Relaxed crystal structures

GdNb3Mo2H4 (P4/mmm), relaxed in r2SCAN:
{"group": "P4/mmm", "cell": {"a": 3.283, "c": 11.522}, "sites": [["Gd", "1a", 0, 0, 0], ["H", "4i", 0, 0.5, 0.1292], ["Nb", "2h", 0.5, 0.5, 0.2281], ["Mo", "2g", 0, 0, 0.362], ["Nb", "1d", 0.5, 0.5, 0.5]]}

GdNb2Mo2H5 (I4/mmm), relaxed in r2SCAN:
{"group": "I4/mmm", "cell": {"a": 3.22, "c": 20.888}, "sites": [["Gd", "2a", 0, 0, 0], ["H", "2b", 0, 0, 0.5], ["H", "8g", 0, 0.5, 0.0796], ["Nb", "4e", 0, 0, 0.3648], ["Mo", "4e", 0, 0, 0.2146]]}

GdNb2Mo2H4 (I4/mmm), relaxed in r2SCAN:
{"group": "I4/mmm", "cell": {"a": 3.287, "c": 19.73}, "sites": [["Gd", "2a", 0, 0, 0], ["H", "8g", 0, 0.5, 0.0755], ["Nb", "4e", 0, 0, 0.3677], ["Mo", "4e", 0, 0, 0.2121]]}

GdNb2Mo3H4 (P4/mmm), relaxed in r2SCAN:
{"group": "P4/mmm", "cell": {"a": 3.225, "c": 11.722}, "sites": [["Gd", "1a", 0, 0, 0], ["H", "4i", 0, 0.5, 0.1312], ["Nb", "2h", 0.5, 0.5, 0.2302], ["Mo", "2g", 0, 0, 0.3695], ["Mo", "1d", 0.5, 0.5, 0.5]]}

GdNb2B2H4 (Cmmm), relaxed in r2SCAN:
{"group": "Cmmm", "cell": {"a": 3.127, "b": 16.472, "c": 3.248}, "sites": [["Gd", "2a", 0, 0, 0], ["Nb", "4j", 0, 0.3322, 0.5], ["B", "4i", 0, 0.2245, 0], ["H", "4j", 0, 0.0931, 0.5], ["H", "4i", 0, 0.4042, 0]]}

GdNb3Mo2H4 (P4/mmm), relaxed in r2SCAN:
{"group": "P4/mmm", "cell": {"a": 3.283, "c": 23.096}, "sites": [["Mo", "1a", 0, 0, 0], ["Nb", "2h", 0.5, 0.5, 0.0673], ["H", "4i", 0, 0.5, 0.1172], ["Gd", "2g", 0, 0, 0.182], ["H", "4i", 0, 0.5, 0.2464], ["Nb", "2h", 0.5, 0.5, 0.2956], ["Mo", "2g", 0, 0, 0.3625], ["Nb", "2h", 0.5, 0.5, 0.4308], ["Mo", "1b", 0, 0, 0.5]]}
